Relaxed structures: P41212 Ti5Si4(100) on F-43m AlSb(110)

2 cells of Ti5Si4(100) on 6 of AlSb(110), with [001] along [001]; the film is strained by +1.5% and −2.1% in the plane and +0.4% along its normal. The learned potential PET-MAD placed the film on the substrate, for up to three pairs of terminations. DFT then relaxed up to 6 Å on each side of the interface, with the rest of the substrate held and the rest of the film rigid, and the same atoms of each slab alone.

The strained slab of P41212 Ti5Si4(100) alone (64 Si and 80 Ti atoms), relaxed in r2SCAN+rVV10:
144
Lattice="0 12.3304 0 -13.0783 0 0 0 0 25.92" pbc="T T F"
Ti -7.026 2.286 6.61
Ti -0.486 2.286 6.61
Si -12.542 8.91 6.64
Si -6.003 8.91 6.64
Ti -8.283 9.982 6.818
Ti -1.744 9.982 6.818
Si -10.931 10.542 6.939
Si -4.392 10.542 6.939
Ti -10.591 3.46 7.09
Ti -4.052 3.46 7.09
Si -13.063 4.698 7.089
Si -6.523 4.698 7.089
Si -7.362 12.228 7.53
Si -0.823 12.228 7.53
Si -9.299 5.847 7.577
Si -2.76 5.847 7.577
Ti -11.54 0.713 7.779
Ti -5.001 0.713 7.779
Ti -10.394 8.167 7.812
Ti -3.855 8.167 7.812
Si -9.012 1.655 7.978
Si -2.473 1.655 7.978
Ti -7.161 7.235 8.11
Ti -0.622 7.235 8.11
Si -12.476 2.946 8.729
Si -5.937 2.946 8.729
Ti -9.467 11.471 8.821
Ti -2.928 11.471 8.821
Ti -11.394 5.275 8.966
Ti -4.855 5.275 8.966
Ti -12.729 10.313 9.025
Ti -6.19 10.313 9.025
Ti -8.216 4.1 9.14
Ti -1.677 4.1 9.14
Si -8.531 9.129 9.229
Si -1.992 9.129 9.229
Ti -10.462 2.158 9.939
Ti -3.923 2.158 9.939
Si -11.748 7.762 9.869
Si -5.209 7.762 9.869
Ti -7.18 1.033 10.013
Ti -0.641 1.033 10.013
Ti -9.3 6.803 10.126
Ti -2.761 6.803 10.126
Si -11.34 12.053 10.337
Si -4.801 12.053 10.337
Si -6.831 6.036 10.361
Si -0.292 6.036 10.361
Si -8.13 10.84 10.907
Si -1.591 10.84 10.907
Si -10.163 4.507 11.002
Si -3.624 4.507 11.002
Ti -12.607 3.719 11.2
Ti -6.068 3.719 11.2
Ti -7.198 8.414 11.27
Ti -0.659 8.414 11.27
Ti -10.433 9.503 11.265
Ti -3.894 9.503 11.265
Si -8.539 2.769 11.408
Si -2 2.769 11.408
Si -11.754 1.419 12.005
Si -5.215 1.419 12.005
Ti -9.412 0.248 12.332
Ti -2.873 0.248 12.332
Ti -8.138 5.239 12.28
Ti -1.598 5.239 12.28
Ti -11.471 6.414 12.29
Ti -4.931 6.414 12.29
Ti -12.745 11.405 12.342
Ti -6.206 11.405 12.342
Si -9.127 7.582 12.613
Si -2.588 7.582 12.613
Ti -7.147 2.226 13.323
Ti -0.608 2.226 13.323
Ti -10.464 3.326 13.346
Ti -3.925 3.326 13.346
Si -12.38 8.96 13.263
Si -5.841 8.96 13.263
Ti -8.295 9.891 13.456
Ti -1.755 9.891 13.456
Si -10.73 10.672 13.645
Si -4.191 10.672 13.645
Si -12.785 4.668 13.704
Si -6.246 4.668 13.704
Si -9.524 5.856 14.267
Si -2.985 5.856 14.267
Si -7.48 12.205 14.29
Si -0.941 12.205 14.29
Ti -11.574 0.65 14.486
Ti -5.035 0.65 14.486
Ti -7.198 7.191 14.595
Ti -0.659 7.191 14.595
Ti -10.414 8.312 14.64
Ti -3.875 8.312 14.64
Si -9.126 1.59 14.72
Si -2.587 1.59 14.72
Si -12.391 2.945 15.382
Si -5.852 2.945 15.382
Ti -12.691 10.281 15.553
Ti -6.151 10.281 15.553
Ti -9.439 11.46 15.625
Ti -2.9 11.46 15.625
Ti -8.205 4.111 15.695
Ti -1.666 4.111 15.695
Ti -11.422 5.304 15.706
Ti -4.883 5.304 15.706
Si -8.447 9.098 15.948
Si -1.908 9.098 15.948
Ti -7.208 1.055 16.637
Ti -0.669 1.055 16.637
Si -11.845 7.791 16.553
Si -5.306 7.791 16.553
Ti -10.471 2.086 16.741
Ti -3.931 2.086 16.741
Ti -9.344 6.811 16.763
Ti -2.805 6.811 16.763
Si -11.446 11.995 16.933
Si -4.907 11.995 16.933
Si -6.917 6.009 16.991
Si -0.377 6.009 16.991
Si -7.942 10.857 17.585
Si -1.403 10.857 17.585
Si -10.127 4.464 17.72
Si -3.587 4.464 17.72
Ti -10.353 9.555 17.731
Ti -3.814 9.555 17.731
Ti -12.613 3.712 17.899
Ti -6.074 3.712 17.899
Ti -7.26 8.37 18.082
Ti -0.721 8.37 18.082
Si -8.437 2.82 18.204
Si -1.898 2.82 18.204
Ti -9.586 0.15 18.583
Ti -3.047 0.15 18.583
Si -11.98 1.209 18.692
Si -5.44 1.209 18.692
Ti -11.498 6.41 18.67
Ti -4.958 6.41 18.67
Ti -8.169 5.45 19.005
Ti -1.63 5.45 19.005
Ti -12.465 11.065 18.98
Ti -5.925 11.065 18.98
Si -9.385 7.682 19.29
Si -2.846 7.682 19.29
